Relaxed structures from a DFT study of these cases:
- Ag on N's site in Ti2N (P42/mnm)
- Ag on Ti's site in Ti2N (P42/mnm)
- interstitial Ag in Ti2N (P42/mnm)
- dissolved Ag in Ti2N (P42/mnm)
- Ag migration by the interstitial mechanism in Ti2N (P42/mnm)
- Ag migration by the vacancy mechanism in Ti2N (P42/mnm)

They can include metastable forms and reference structures, such as a clean host or a free molecule. Learned potentials proposed many of the starting structures, and made any amorphous part.

The perfect supercell (32 N and 64 Ti atoms), relaxed in r2SCAN:
96
Lattice="0 9.8705 6.0459 9.8705 0 -6.0459 0 9.8705 -6.0459" pbc="T T T"
Ti 8.863 10.874 -10.581
Ti 8.403 8.406 -9.069
N 9.867 9.87 -9.069
Ti 8.863 5.939 -7.558
N 7.399 7.403 -7.558
Ti 5.935 8.867 -7.558
Ti 3.928 10.874 -7.558
Ti 8.863 10.874 -7.558
N 7.399 12.338 -7.558
Ti 8.863 15.809 -7.558
Ti 8.402 3.471 -6.046
N 9.867 4.935 -6.046
Ti 6.395 6.399 -6.046
Ti 3.467 8.406 -6.046
Ti 8.403 8.406 -6.046
N 4.931 9.87 -6.046
N 9.867 9.87 -6.046
Ti 6.395 11.334 -6.046
Ti 8.403 13.341 -6.046
N 9.867 14.806 -6.046
N 7.399 2.467 -4.535
Ti 5.935 3.932 -4.535
Ti 3.928 5.939 -4.535
Ti 8.863 5.939 -4.535
N 2.464 7.403 -4.535
N 7.399 7.403 -4.535
Ti 1 8.867 -4.535
Ti 5.935 8.867 -4.535
Ti 3.928 10.874 -4.535
Ti 8.863 10.874 -4.535
N 2.464 12.338 -4.535
N 7.399 12.338 -4.535
Ti 5.935 13.802 -4.535
Ti 3.928 15.809 -4.535
Ti 8.863 15.809 -4.535
N 7.399 17.273 -4.535
Ti 6.395 1.464 -3.023
Ti 3.467 3.471 -3.023
Ti 8.403 3.471 -3.023
N 4.931 4.935 -3.023
N 9.867 4.935 -3.023
Ti 1.46 6.399 -3.023
Ti 6.395 6.399 -3.024
Ti 3.467 8.406 -3.024
Ti 8.403 8.406 -3.023
N 4.931 9.87 -3.023
N 9.867 9.87 -3.023
Ti 1.46 11.334 -3.023
Ti 6.395 11.334 -3.024
Ti 3.467 13.342 -3.024
Ti 8.403 13.341 -3.024
N 4.931 14.806 -3.024
N 9.867 14.805 -3.023
Ti 6.395 16.27 -3.024
N 2.464 2.467 -1.512
Ti 1 3.932 -1.512
Ti 5.935 3.932 -1.512
Ti 3.928 5.939 -1.512
N 2.464 7.403 -1.512
N 7.399 7.403 -1.512
Ti 1 8.867 -1.512
Ti 5.935 8.867 -1.512
Ti 3.928 10.874 -1.512
Ti 8.863 10.874 -1.512
N 2.464 12.338 -1.512
N 7.399 12.338 -1.512
Ti 1 13.802 -1.512
Ti 5.935 13.802 -1.512
Ti 3.928 15.809 -1.512
N 2.464 17.273 -1.512
Ti 1.46 1.464 0
Ti 3.467 3.471 0
N 4.931 4.935 -0.001
Ti 1.46 6.399 0
Ti 6.395 6.399 -0.001
Ti 3.467 8.406 -0.001
Ti 8.403 8.406 -0.001
N 4.931 9.87 0
N 9.867 9.87 0
Ti 1.46 11.334 -0.001
Ti 6.395 11.335 0
Ti 3.467 13.341 -0.001
N 4.931 14.806 -0.001
Ti 1.46 16.27 0
Ti 1 3.932 1.511
N 2.464 7.403 1.511
Ti 1 8.867 1.511
Ti 5.935 8.867 1.511
Ti 3.928 10.874 1.511
N 2.464 12.338 1.511
Ti 1 13.802 1.511
Ti 1.46 6.399 3.022
Ti 3.467 8.406 3.022
N 4.931 9.87 3.022
Ti 1.46 11.335 3.022
Ti 1 8.867 4.534
